Relaxed point defects in Dy2O3 (C2/m)

Each is one defect in a periodic cell, named by the atoms that it adds and removes. Nearby atoms may have rearranged, and its site needn't be the most stable one. Unless it was free, the lattice is the bulk crystal's, which may come from another functional.

One O vacancy (Dy30O44, charge +2), loosely relaxed in r2SCAN:
74
Lattice="-5.4484 1.7426 -8.4656 1.5074 -6.9705 -8.4623 -6.9558 -8.7131 -0.0033" pbc="T T T"
O -10.839 -13.88 -16.794
Dy -8.398 -10.479 -15.768
Dy -4.824 -6.901 -15.14
O -9.529 -12.13 -14.491
O -4.783 -8.743 -14.017
O -7.015 -7.006 -13.972
O -7.167 -10.504 -13.857
O -4.764 -5.147 -13.682
Dy -2.629 -5.204 -12.892
Dy -9.839 -10.426 -12.757
Dy -6.449 -12.212 -12.653
Dy -6.808 -5.214 -12.701
Dy -6.561 -8.75 -12.626
O -8.834 -8.685 -11.726
O -9.553 -12.258 -11.417
O -4.587 -8.898 -11.394
O -2.632 -6.867 -11.418
O -4.6 -1.544 -11.354
O -6.605 -6.856 -10.994
O -6.608 -3.608 -10.983
O -6.916 -13.953 -10.927
O -6.87 -10.608 -10.914
Dy -4.597 -7.142 -10.091
Dy -4.746 -10.559 -10.018
Dy -4.617 -3.307 -10.035
Dy -4.868 0.069 -9.9
Dy -1.063 -6.945 -9.656
Dy -7.8 -5.243 -9.662
Dy -7.978 -12.214 -9.636
Dy -7.902 -8.742 -9.645
O -9.936 -8.713 -8.762
O -9.9 -5.227 -8.761
O -2.955 -10.469 -8.737
O -5.433 -8.73 -8.569
O -3 -7.012 -8.624
O -5.368 -5.264 -8.574
O -2.979 -3.455 -8.621
O -5.452 -1.788 -8.544
O -5.457 -12.226 -8.431
O -0.893 -8.703 -8.271
O -7.881 -6.993 -8.252
O -7.879 -3.499 -8.292
O -7.914 -10.446 -8.226
O -0.959 -5.245 -8.215
Dy -9.959 -6.963 -7.38
Dy -2.926 -8.763 -7.288
Dy -3.015 -5.216 -7.31
Dy -3.001 -1.708 -7.264
Dy -6.064 -6.99 -7.002
Dy -6.155 -10.471 -6.915
Dy -6.2 -3.486 -6.886
Dy 0.733 -5.219 -6.791
O -4.055 -10.45 -6.049
O -4.009 -7.049 -6.005
O -4.116 -3.487 -6.035
O -4.141 0.02 -6.048
O -6.342 -8.696 -5.603
O -6.294 -5.305 -5.615
O -6.361 -12.146 -5.541
O -1.876 -5.163 -5.37
O -1.956 -1.68 -5.255
O -8.957 -6.968 -5.247
Dy -4.387 -8.726 -4.306
Dy -4.311 -5.233 -4.346
Dy -4.338 -1.765 -4.329
Dy -7.984 -8.706 -4.165
Dy -1.163 -3.449 -4.134
O -3.458 -7 -3.235
O -3.453 -3.525 -3.199
O -6.048 -8.696 -2.865
O -6.021 -5.302 -2.914
O -1.464 -1.593 -2.447
Dy -6.282 -6.973 -1.492
Dy -2.439 -3.482 -1.164

One O vacancy (Dy30O44, charge +1, atomic moments summing to 0.6 μB), loosely relaxed in r2SCAN:
74
Lattice="-5.4484 1.7426 -8.4656 1.5074 -6.9705 -8.4623 -6.9558 -8.7131 -0.0033" pbc="T T T"
O -10.872 -13.897 -16.853
Dy -8.427 -10.474 -15.769
Dy -4.816 -6.953 -15.184
O -9.553 -12.163 -14.527
O -4.82 -8.795 -14.031
O -7.056 -6.991 -13.925
O -4.787 -5.174 -13.82
O -7.376 -10.506 -13.738
Dy -9.78 -10.418 -12.793
Dy -2.728 -5.214 -12.838
Dy -6.492 -12.211 -12.638
Dy -6.58 -8.75 -12.61
Dy -6.698 -5.222 -12.624
O -8.865 -8.676 -11.709
O -9.396 -12.203 -11.464
O -2.46 -6.943 -11.464
O -4.576 -8.828 -11.401
O -4.573 -1.598 -11.378
O -6.879 -13.942 -10.905
O -6.837 -10.562 -10.886
O -6.69 -6.933 -10.908
O -6.691 -3.522 -10.904
Dy -4.561 -7.023 -10.164
Dy -4.572 -3.407 -10.138
Dy -4.725 -10.509 -10.032
Dy -4.817 0.038 -9.94
Dy -7.949 -12.199 -9.633
Dy -7.878 -8.711 -9.636
Dy -1.014 -6.961 -9.647
Dy -7.824 -5.24 -9.633
O -9.928 -8.704 -8.751
O -9.909 -5.228 -8.752
O -2.954 -10.467 -8.731
O -2.993 -6.998 -8.659
O -2.984 -3.471 -8.656
O -5.452 -8.725 -8.536
O -5.392 -5.251 -8.502
O -5.433 -1.784 -8.521
O -5.444 -12.207 -8.446
O -0.915 -8.714 -8.266
O -7.924 -10.446 -8.22
O -7.909 -6.978 -8.208
O -0.961 -5.237 -8.222
O -7.903 -3.499 -8.233
Dy -2.94 -8.744 -7.295
Dy -9.979 -6.966 -7.344
Dy -2.991 -5.225 -7.303
Dy -3.008 -1.716 -7.292
Dy -6.073 -6.98 -7.001
Dy -6.122 -3.508 -6.957
Dy -6.166 -10.446 -6.916
Dy 0.732 -5.218 -6.816
O -4.07 -10.417 -6.063
O -4.152 -0.001 -6.06
O -4.028 -7.03 -6.024
O -4.074 -3.508 -6.047
O -6.362 -12.147 -5.559
O -6.366 -8.684 -5.588
O -6.335 -5.276 -5.607
O -1.866 -5.204 -5.33
O -1.961 -1.689 -5.259
O -9 -6.97 -5.211
Dy -4.368 -8.713 -4.314
Dy -4.3 -5.24 -4.344
Dy -4.328 -1.778 -4.344
Dy -8.021 -8.704 -4.157
Dy -1.154 -3.454 -4.136
O -3.442 -6.995 -3.231
O -3.48 -3.519 -3.195
O -6.041 -8.696 -2.879
O -6.017 -5.279 -2.913
O -1.423 -1.642 -2.439
Dy -6.272 -6.97 -1.514
Dy -2.429 -3.503 -1.168

One Dy vacancy (Dy29O45, charge -3), relaxed in r2SCAN:
74
Lattice="-5.4484 1.7426 -8.4656 1.5074 -6.9705 -8.4623 -6.9558 -8.7131 -0.0033" pbc="T T T"
Dy -8.439 -10.447 -15.778
Dy -4.623 -6.937 -15.375
O -9.49 -12.103 -14.655
O -5.228 -5.239 -14.238
O -4.907 -8.657 -14.038
O -7.343 -10.447 -13.753
O -7.535 -7.008 -13.67
Dy -9.729 -10.608 -12.81
Dy -6.638 -12.209 -12.558
Dy -6.594 -8.71 -12.583
Dy -6.64 -5.232 -12.608
O -8.753 -12.039 -11.596
O -9.09 -8.771 -11.614
O -1.77 -7.138 -11.568
O -4.522 -8.633 -11.38
O -4.777 -5.258 -11.358
O -4.523 -1.814 -11.409
O -6.867 -3.439 -10.854
O -6.748 -13.938 -10.843
O -6.736 -10.344 -10.846
O -6.884 -7.031 -10.843
Dy -4.665 -10.403 -10.083
Dy -11.571 -8.765 -10.107
Dy -4.727 -3.548 -10.093
Dy -4.767 -6.925 -10.026
Dy -7.869 -12.2 -9.624
Dy -7.92 -8.717 -9.626
Dy -0.906 -6.978 -9.587
Dy -7.906 -5.24 -9.619
O -2.98 -3.511 -8.758
O -2.964 -10.439 -8.727
O -9.923 -8.69 -8.697
O -2.98 -6.959 -8.722
O -9.905 -5.258 -8.709
O -5.439 -12.18 -8.51
O -5.438 -1.765 -8.497
O -5.422 -8.739 -8.439
O -5.476 -5.211 -8.446
O -7.921 -10.46 -8.212
O -0.982 -8.733 -8.179
O -7.921 -6.976 -8.222
O -0.977 -5.211 -8.183
O -7.916 -3.487 -8.22
Dy -3.045 -8.708 -7.305
Dy -3.029 -5.225 -7.305
Dy -3.001 -1.761 -7.313
Dy -9.955 -6.978 -7.135
Dy -6.175 -10.493 -6.892
Dy 0.811 -5.273 -6.893
Dy -6.185 -3.443 -6.881
Dy -6.338 -6.969 -6.733
O -4.038 -0.101 -6.177
O -4.09 -10.5 -6.107
O -4.153 -6.963 -6.08
O -4.091 -3.453 -6.117
O -6.417 -12.252 -5.588
O -6.314 -8.807 -5.525
O -8.429 -6.97 -5.469
O -6.319 -5.134 -5.521
O -1.899 -1.746 -5.281
O -2.069 -5.193 -5.217
Dy -4.312 -8.757 -4.341
Dy -4.307 -5.177 -4.343
Dy -4.279 -1.573 -4.324
Dy -8.144 -8.698 -4.088
Dy -1.154 -3.485 -4.124
O -3.588 -3.421 -3.177
O -3.616 -6.968 -3.148
O -6.063 -8.722 -2.903
O -6.054 -5.208 -2.9
O -1.262 -1.845 -2.353
Dy -6.156 -6.97 -1.602
Dy -2.437 -3.47 -1.172
O -6.961 -8.713 -0.018

One Dy vacancy (Dy29O45, charge -2, atomic moments summing to 0.8 μB), loosely relaxed in r2SCAN:
74
Lattice="-5.4484 1.7426 -8.4656 1.5074 -6.9705 -8.4623 -6.9558 -8.7131 -0.0033" pbc="T T T"
Dy -8.428 -10.453 -15.771
Dy -4.618 -6.942 -15.371
O -9.479 -12.102 -14.63
O -5.213 -5.245 -14.231
O -4.892 -8.665 -14.035
O -7.319 -10.443 -13.764
O -7.532 -7.009 -13.675
Dy -9.764 -10.558 -12.838
Dy -6.6 -12.204 -12.575
Dy -6.586 -8.701 -12.596
Dy -6.621 -5.234 -12.605
O -8.732 -12.004 -11.584
O -9.121 -8.768 -11.604
O -1.735 -7.198 -11.549
O -4.525 -8.638 -11.382
O -4.543 -1.806 -11.408
O -4.745 -5.26 -11.348
O -6.768 -10.37 -10.872
O -6.886 -7.029 -10.851
O -6.871 -3.446 -10.86
O -6.764 -13.942 -10.847
Dy -4.675 -10.403 -10.073
Dy -11.577 -8.759 -10.1
Dy -4.74 -3.544 -10.083
Dy -4.778 -6.928 -10.014
Dy -7.836 -12.21 -9.579
Dy -7.941 -8.707 -9.636
Dy -7.922 -5.242 -9.625
Dy -0.863 -6.963 -9.521
O -2.972 -3.51 -8.761
O -2.977 -10.447 -8.726
O -9.941 -8.68 -8.695
O -2.967 -6.956 -8.732
O -9.921 -5.261 -8.697
O -5.476 -12.177 -8.525
O 1.466 -6.975 -8.494
O -5.449 -1.757 -8.51
O -5.423 -8.742 -8.441
O -5.472 -5.211 -8.433
O -7.92 -10.445 -8.22
O -0.98 -8.745 -8.178
O -7.926 -6.978 -8.227
O -0.973 -5.205 -8.151
O -7.919 -3.488 -8.229
Dy -3.046 -8.702 -7.307
Dy -3.039 -5.228 -7.305
Dy -2.996 -1.756 -7.319
Dy -9.943 -6.973 -7.122
Dy -6.178 -10.488 -6.894
Dy 0.824 -5.277 -6.874
Dy -6.19 -3.449 -6.89
Dy -6.328 -6.967 -6.748
O -4.03 -0.101 -6.157
O -4.092 -10.516 -6.09
O -4.148 -6.965 -6.08
O -4.095 -3.43 -6.102
O -6.405 -12.247 -5.584
O -6.299 -8.801 -5.531
O -8.418 -6.966 -5.471
O -6.307 -5.137 -5.526
O -1.881 -1.744 -5.294
O -2.068 -5.199 -5.221
Dy -4.314 -1.64 -4.374
Dy -4.31 -8.746 -4.338
Dy -4.307 -5.192 -4.338
Dy -8.092 -8.695 -4.114
Dy -1.158 -3.497 -4.141
O -3.593 -3.425 -3.181
O -3.633 -6.97 -3.138
O -6.071 -8.722 -2.905
O -6.062 -5.202 -2.901
O -1.305 -1.804 -2.382
Dy -6.157 -6.967 -1.605
Dy -2.456 -3.48 -1.176

One interstitial O atom (Dy30O46, charge -1, atomic moments summing to 0.9 μB), loosely relaxed in r2SCAN:
76
Lattice="-5.4484 1.7426 -8.4656 1.5074 -6.9705 -8.4623 -6.9558 -8.7131 -0.0033" pbc="T T T"
Dy -8.482 -10.451 -15.778
Dy -4.626 -6.983 -15.444
O -9.543 -12.202 -14.566
O -4.874 -5.281 -14.055
O -4.883 -8.672 -14.034
O -7.363 -10.436 -13.779
O -7.458 -6.99 -13.725
Dy -9.815 -10.445 -12.8
Dy -2.792 -5.229 -12.815
Dy -6.63 -12.205 -12.61
Dy -6.609 -8.71 -12.597
Dy -6.609 -5.239 -12.615
O -8.927 -12.205 -11.692
O -9.023 -8.71 -11.612
O -2.119 -7 -11.61
O -4.541 -8.776 -11.397
O -4.546 -5.238 -11.397
O -4.495 -1.966 -11.315
O -6.833 -13.952 -10.864
O -6.846 -10.443 -10.864
O -6.784 -6.986 -10.868
O -6.841 -3.511 -10.851
Dy -11.56 -8.742 -10.294
Dy -4.649 -7.009 -10.128
Dy -4.792 -10.454 -9.977
Dy -4.766 -3.575 -9.97
Dy -7.93 -5.231 -9.664
Dy -7.903 -12.195 -9.631
Dy -7.895 -8.711 -9.619
Dy -0.944 -6.981 -9.646
O -2.978 -10.455 -8.755
O -9.961 -8.726 -8.766
O -2.979 -6.959 -8.724
O -9.941 -5.22 -8.735
O -2.961 -3.497 -8.724
O -5.477 -12.223 -8.486
O -5.444 -8.671 -8.505
O -5.468 -5.222 -8.482
O -5.471 -1.787 -8.457
O -7.911 -10.449 -8.195
O -0.989 -8.716 -8.204
O -7.958 -6.963 -8.229
O -0.975 -5.242 -8.228
O -7.948 -3.495 -8.224
Dy -3.024 -8.714 -7.322
Dy -9.978 -6.978 -7.332
Dy -2.98 -5.226 -7.288
Dy -3.019 -1.746 -7.338
Dy -6.143 -6.884 -7.001
Dy 0.773 -5.297 -6.927
Dy -6.245 -3.458 -6.857
Dy -6.316 -10.429 -6.662
O -4.134 -10.451 -6.145
O -4.076 -6.939 -6.101
O -4.124 -3.479 -6.089
O -4.079 -0.026 -6.09
O -6.39 -12.352 -5.58
O -6.424 -8.485 -5.644
O -6.388 -5.218 -5.571
O -8.963 -6.976 -5.261
O -1.93 -5.226 -5.279
O -1.888 -1.745 -5.346
Dy -4.349 -8.726 -4.381
Dy -4.32 -1.757 -4.365
Dy -4.316 -5.223 -4.34
O -6.21 -10.454 -4.246
Dy -8.047 -8.726 -4.163
Dy -1.116 -3.475 -4.109
O -3.522 -6.973 -3.219
O -3.462 -3.472 -3.236
O -6.03 -8.559 -2.913
O -6.049 -5.188 -2.904
O -1.341 -1.742 -2.353
Dy -6.253 -6.91 -1.555
Dy -2.45 -3.489 -1.173
O -6.943 -8.697 -0.005

One interstitial Dy atom (Dy31O45, charge +3), loosely relaxed in r2SCAN:
76
Lattice="-5.4484 1.7426 -8.4656 1.5074 -6.9705 -8.4623 -6.9558 -8.7131 -0.0033" pbc="T T T"
Dy -8.374 -10.439 -15.74
Dy -4.836 -6.984 -15.227
O -9.623 -12.048 -14.577
O -4.7 -8.783 -14.012
O -4.753 -5.208 -13.985
O -7.013 -10.479 -13.931
O -6.974 -7.024 -13.925
Dy -9.901 -10.465 -12.772
Dy -2.784 -5.249 -12.747
Dy -6.644 -12.246 -12.619
Dy -6.425 -8.746 -12.64
Dy -6.577 -5.262 -12.614
O -8.956 -12.165 -11.71
O -2.071 -6.995 -11.539
O -9.436 -8.716 -11.449
O -4.517 -8.741 -11.391
O -4.586 -5.29 -11.384
O -4.646 -1.853 -11.383
O -6.881 -10.382 -10.888
O -6.853 -7.097 -10.881
O -6.898 -3.561 -10.926
O -6.888 -13.919 -10.841
Dy -11.573 -8.762 -10.152
Dy -4.719 -10.442 -10.064
Dy -4.677 -7.02 -10.085
Dy -4.868 -3.596 -10.064
Dy -8.003 -8.727 -9.747
Dy -7.947 -12.157 -9.626
Dy -7.925 -5.301 -9.639
Dy -0.997 -6.979 -9.523
O -9.981 -5.154 -8.784
O -3.053 -3.591 -8.805
O -2.998 -10.487 -8.701
O -3.016 -7.003 -8.653
O -5.614 -12.131 -8.554
O -10.031 -8.733 -8.604
O -5.376 -8.754 -8.462
O -5.599 -5.325 -8.54
O -5.477 -1.855 -8.481
O -5.502 -15.577 -8.43
O -0.957 -8.758 -8.251
O -7.924 -3.532 -8.286
O -1.006 -5.2 -8.245
O -8.03 -10.378 -8.077
O -8.027 -7.094 -8.086
Dy -10.493 -6.747 -7.457
Dy -3.54 -2.003 -7.478
Dy -2.94 -8.755 -7.27
Dy -2.972 -5.274 -7.272
Dy -6.02 -10.509 -7.02
Dy -6.014 -6.973 -7.036
Dy -6.409 -3.624 -6.754
Dy 0.523 -5.165 -6.727
Dy -8.671 -8.735 -6.613
O -4.159 -3.666 -6.098
O -4.097 -0.011 -6.111
O -4.021 -10.432 -5.952
O -4.031 -7.057 -6.002
O -6.63 -8.738 -5.679
O -6.403 -12.055 -5.539
O -6.384 -5.433 -5.546
O -1.628 -5.245 -5.447
O -9.042 -7.067 -5.2
O -2.067 -1.671 -5.179
Dy -4.444 -8.713 -4.29
Dy -4.388 -5.288 -4.299
Dy -4.256 -1.76 -4.315
Dy -1.191 -3.487 -4.131
Dy -8.127 -8.719 -3.78
O -3.504 -7.047 -3.234
O -3.523 -3.537 -3.218
O -6.115 -8.621 -2.888
O -6.114 -5.211 -2.932
O -1.317 -1.747 -2.367
Dy -6.353 -6.862 -1.535
Dy -2.465 -3.527 -1.187

One interstitial Dy atom (Dy31O45, charge +2, atomic moments summing to 1 μB), loosely relaxed in r2SCAN:
76
Lattice="-5.4484 1.7426 -8.4656 1.5074 -6.9705 -8.4623 -6.9558 -8.7131 -0.0033" pbc="T T T"
Dy -8.397 -10.429 -15.742
Dy -4.804 -6.978 -15.242
O -9.625 -12.026 -14.553
O -4.724 -8.781 -14.013
O -4.757 -5.21 -13.982
O -7.051 -10.479 -13.921
O -7.004 -7.016 -13.919
Dy -9.897 -10.456 -12.775
Dy -2.786 -5.255 -12.754
Dy -6.649 -12.25 -12.619
Dy -6.446 -8.744 -12.645
Dy -6.586 -5.261 -12.612
O -8.972 -12.168 -11.706
O -9.4 -8.705 -11.477
O -2.058 -6.991 -11.546
O -4.525 -8.744 -11.388
O -4.589 -5.291 -11.377
O -4.643 -1.844 -11.378
O -6.879 -10.398 -10.91
O -6.852 -7.089 -10.901
O -6.894 -3.555 -10.916
O -6.886 -13.919 -10.842
Dy -4.734 -10.449 -10.061
Dy -11.573 -8.752 -10.124
Dy -4.695 -7.023 -10.076
Dy -4.859 -3.588 -10.059
Dy -7.999 -8.734 -9.764
Dy -7.955 -12.168 -9.632
Dy -7.929 -5.294 -9.638
Dy -0.992 -6.989 -9.526
O -9.967 -5.13 -8.788
O -3.05 -3.633 -8.803
O -3.006 -10.474 -8.71
O -3.018 -7.013 -8.66
O -10.005 -8.726 -8.607
O -5.6 -12.143 -8.532
O -5.418 -8.752 -8.469
O -5.594 -5.314 -8.528
O -5.471 -1.828 -8.486
O 1.449 -6.895 -8.427
O -7.927 -3.518 -8.279
O -8.037 -10.419 -8.154
O -0.962 -8.76 -8.241
O -1 -5.217 -8.237
O -8.015 -7.073 -8.136
Dy -3.498 -1.998 -7.486
Dy -10.408 -6.76 -7.425
Dy -2.95 -8.756 -7.264
Dy -2.978 -5.285 -7.266
Dy -6.076 -10.495 -6.995
Dy -6.05 -6.971 -7.014
Dy -6.392 -3.607 -6.769
Dy -8.631 -8.769 -6.655
Dy 0.558 -5.176 -6.742
O -4.16 -3.662 -6.088
O -4.105 -0.046 -6.1
O -4.03 -10.43 -5.966
O -4.035 -7.049 -6.019
O -6.557 -8.71 -5.623
O -6.409 -12.067 -5.539
O -6.387 -5.405 -5.542
O -1.652 -5.246 -5.432
O -9.053 -7.049 -5.202
O -2.068 -1.693 -5.153
Dy -4.462 -8.71 -4.311
Dy -4.387 -5.286 -4.296
Dy -4.257 -1.752 -4.331
Dy -1.19 -3.485 -4.129
Dy -8.124 -8.707 -3.804
O -3.498 -7.044 -3.246
O -3.531 -3.538 -3.208
O -6.119 -8.626 -2.869
O -6.111 -5.224 -2.917
O -1.318 -1.745 -2.36
Dy -6.351 -6.884 -1.502
Dy -2.466 -3.52 -1.184

O in place of one Dy atom (Dy29O46, charge +1), loosely relaxed in r2SCAN:
75
Lattice="-5.4484 1.7426 -8.4656 1.5074 -6.9705 -8.4623 -6.9558 -8.7131 -0.0033" pbc="T T T"
Dy -8.354 -10.423 -15.716
Dy -4.626 -6.924 -15.497
O -9.38 -12.041 -14.473
O -5.094 -5.263 -14.243
O -4.832 -8.566 -14.058
O -6.911 -10.43 -13.97
O -7.538 -6.981 -13.708
O -2.712 -6.421 -12.95
Dy -9.915 -10.48 -12.845
Dy -6.442 -12.238 -12.694
Dy -6.551 -8.635 -12.716
Dy -6.515 -5.226 -12.658
O -1.792 -7.106 -12.016
O -8.187 -11.279 -11.439
O -9.407 -8.74 -11.446
O -4.603 -1.877 -11.386
O -4.667 -8.75 -11.348
O -4.719 -5.251 -11.298
O -7.018 -10.389 -11.063
O -6.834 -13.923 -10.888
O -6.967 -7.024 -10.921
O -6.921 -3.502 -10.907
Dy -11.576 -8.768 -10.135
Dy -4.865 -6.937 -9.999
Dy -4.852 -3.565 -9.976
Dy -4.74 -10.436 -9.912
Dy -7.998 -5.212 -9.681
Dy -8.096 -8.645 -9.633
Dy -0.819 -6.963 -9.557
Dy -7.742 -12.309 -9.451
O -2.959 -6.977 -8.844
O -2.941 -3.519 -8.779
O -2.996 -10.458 -8.721
O 1.402 -6.966 -8.551
O -9.991 -5.211 -8.633
O -5.596 -12.159 -8.53
O -10.064 -8.658 -8.493
O -5.501 -1.736 -8.508
O -5.431 -8.747 -8.425
O -5.446 -5.248 -8.41
O -7.908 -10.414 -8.326
O -7.942 -6.939 -8.277
O -7.902 -3.487 -8.302
O -0.99 -8.725 -8.184
O -0.954 -5.285 -8.095
Dy -3.066 -8.671 -7.328
Dy -3.056 -5.271 -7.322
Dy -2.93 -1.831 -7.326
Dy -9.844 -6.859 -7.112
Dy 0.924 -5.299 -6.898
Dy -6.316 -10.5 -6.803
Dy -6.269 -6.978 -6.823
Dy -6.299 -3.448 -6.832
O -4.1 -6.977 -6.118
O -4.114 -3.356 -6.063
O -4.12 -10.609 -5.975
O -3.911 0.045 -5.903
O -6.396 -12.325 -5.569
O -6.206 -8.762 -5.54
O -8.324 -6.974 -5.522
O -6.179 -5.197 -5.537
O -1.554 -1.771 -5.523
O -2.093 -5.23 -5.22
Dy -4.317 -8.735 -4.318
Dy -4.279 -5.232 -4.317
Dy -4.501 -1.855 -4.325
Dy -7.978 -8.74 -4.193
Dy -1.173 -3.528 -4.161
O -3.579 -3.447 -3.171
O -3.914 -6.971 -3.004
O -6.127 -8.725 -2.931
O -6.128 -5.119 -2.89
O -1.365 -1.727 -2.44
Dy -6.107 -6.966 -1.686
Dy -2.454 -3.47 -1.194

O in place of one Dy atom (Dy29O46, charge -1), loosely relaxed in r2SCAN:
75
Lattice="-5.4484 1.7426 -8.4656 1.5074 -6.9705 -8.4623 -6.9558 -8.7131 -0.0033" pbc="T T T"
Dy -8.405 -10.487 -15.757
Dy -4.717 -6.959 -15.364
O -9.524 -12.198 -14.534
O -4.891 -8.717 -14.062
O -4.893 -5.212 -14.036
O -7.191 -10.531 -13.812
O -7.487 -6.908 -13.781
Dy -9.794 -10.463 -12.841
Dy -2.8 -5.255 -12.807
Dy -6.641 -12.263 -12.563
Dy -6.609 -8.704 -12.61
Dy -6.594 -5.234 -12.587
O -8.965 -12.189 -11.658
O -8.945 -8.761 -11.679
O -1.987 -6.969 -11.651
O -4.591 -8.591 -11.385
O -4.533 -5.281 -11.363
O -4.529 -1.68 -11.424
O -6.794 -3.423 -10.953
O -6.769 -10.463 -10.889
O -6.85 -6.955 -10.914
O -6.804 -13.932 -10.831
Dy -4.614 -10.404 -10.157
Dy -4.658 -3.491 -10.121
Dy -11.7 -8.706 -10.011
Dy -4.892 -6.946 -9.842
Dy -7.843 -12.169 -9.596
Dy -7.908 -8.704 -9.609
Dy -0.973 -6.953 -9.623
Dy -7.888 -5.26 -9.598
O -2.949 -10.524 -8.724
O -9.944 -8.718 -8.707
O -3.028 -6.948 -8.669
O -9.933 -5.245 -8.698
O -2.949 -3.422 -8.733
O -5.267 -8.916 -8.557
O -5.385 -4.962 -8.619
O -5.488 -12.256 -8.528
O 1.392 -6.985 -8.496
O -5.503 -1.733 -8.465
O -7.891 -6.985 -8.297
O -7.923 -10.429 -8.184
O -1.025 -8.722 -8.233
O -1.017 -5.211 -8.194
O -7.917 -3.495 -8.25
Dy -3.079 -8.78 -7.383
Dy -3.066 -5.157 -7.357
Dy -9.801 -6.983 -7.283
Dy -3.004 -1.724 -7.28
Dy -6.182 -3.518 -6.966
Dy -6.116 -10.389 -6.948
Dy 0.801 -5.238 -6.948
O -5.732 -6.624 -6.434
O -4.02 -10.548 -6.089
O -4.128 -3.471 -6.064
O -4.132 0.014 -6.086
O -4.317 -6.891 -5.997
O -6.188 -5.461 -5.652
O -6.391 -12.231 -5.628
O -6.305 -9.07 -5.327
O -2.043 -5.244 -5.272
O -8.957 -7.005 -5.197
O -2.032 -1.755 -5.238
Dy -4.359 -8.768 -4.291
Dy -4.22 -5.192 -4.256
Dy -4.35 -1.688 -4.335
Dy -1.093 -3.467 -4.183
Dy -8.065 -8.748 -4.13
O -3.552 -6.96 -3.161
O -3.73 -3.429 -3.067
O -6.087 -5.243 -3.018
O -5.997 -8.704 -2.786
O -1.365 -1.765 -2.415
Dy -6.204 -6.925 -1.588
Dy -2.431 -3.489 -1.182

O in place of one Dy atom (Dy29O46, charge -3), loosely relaxed in r2SCAN:
75
Lattice="-5.4484 1.7426 -8.4656 1.5074 -6.9705 -8.4623 -6.9558 -8.7131 -0.0033" pbc="T T T"
Dy -8.392 -10.466 -15.789
Dy -4.589 -6.955 -15.422
O -9.516 -12.081 -14.798
O -5.228 -5.29 -14.252
O -4.874 -8.657 -14.058
O -7.23 -10.454 -13.835
O -7.553 -7.064 -13.682
Dy -9.841 -10.602 -12.862
Dy -6.509 -12.205 -12.612
Dy -6.55 -8.73 -12.636
Dy -6.646 -5.267 -12.628
O -8.792 -12.445 -12.349
O -9.273 -8.8 -11.569
O -1.784 -7.155 -11.576
O -4.648 -1.795 -11.473
O -4.542 -8.709 -11.383
O -4.81 -5.314 -11.363
O -9.412 -12.036 -11.053
O -6.785 -13.891 -10.857
O -6.84 -10.465 -10.933
O -6.897 -7.111 -10.877
O -6.849 -3.476 -10.868
Dy -11.551 -8.757 -10.182
Dy -4.66 -3.561 -10.144
Dy -4.741 -10.44 -10.036
Dy -4.776 -6.967 -10.039
Dy -7.986 -8.744 -9.674
Dy -7.882 -5.258 -9.651
Dy -0.908 -7.018 -9.601
Dy -7.835 -12.248 -9.526
O -2.974 -10.479 -8.767
O -9.884 -5.261 -8.765
O -9.958 -8.688 -8.699
O -2.988 -7.004 -8.738
O -5.54 -12.178 -8.556
O -2.999 -3.528 -8.644
O -5.421 -1.785 -8.502
O -5.417 -8.79 -8.439
O -5.453 -5.267 -8.441
O -7.918 -7.013 -8.268
O -7.885 -3.513 -8.251
O -7.928 -10.452 -8.228
O -0.989 -8.772 -8.18
O -0.997 -5.258 -8.175
Dy -3.049 -8.743 -7.324
Dy -3.056 -5.27 -7.306
Dy -3.01 -1.76 -7.307
Dy -9.939 -6.971 -7.153
Dy -6.213 -10.5 -6.872
Dy 0.785 -5.317 -6.892
Dy -6.159 -3.455 -6.91
Dy -6.326 -6.992 -6.776
O -4.022 -0.086 -6.167
O -4.109 -10.563 -6.096
O -4.148 -7.014 -6.089
O -4.09 -3.445 -6.065
O -6.421 -12.28 -5.608
O -6.308 -8.813 -5.533
O -8.383 -6.966 -5.525
O -6.255 -5.164 -5.544
O -1.857 -1.732 -5.314
O -2.058 -5.226 -5.241
Dy -4.327 -8.755 -4.354
Dy -4.275 -5.185 -4.34
Dy -4.291 -1.593 -4.332
Dy -8.169 -8.676 -4.113
Dy -1.194 -3.495 -4.131
O -3.567 -6.993 -3.186
O -3.505 -3.428 -3.217
O -6.098 -8.675 -2.929
O -6.009 -5.208 -2.891
O -1.273 -1.819 -2.339
Dy -6.19 -6.974 -1.584
Dy -2.413 -3.494 -1.189
O -0.037 0.007 -0.053
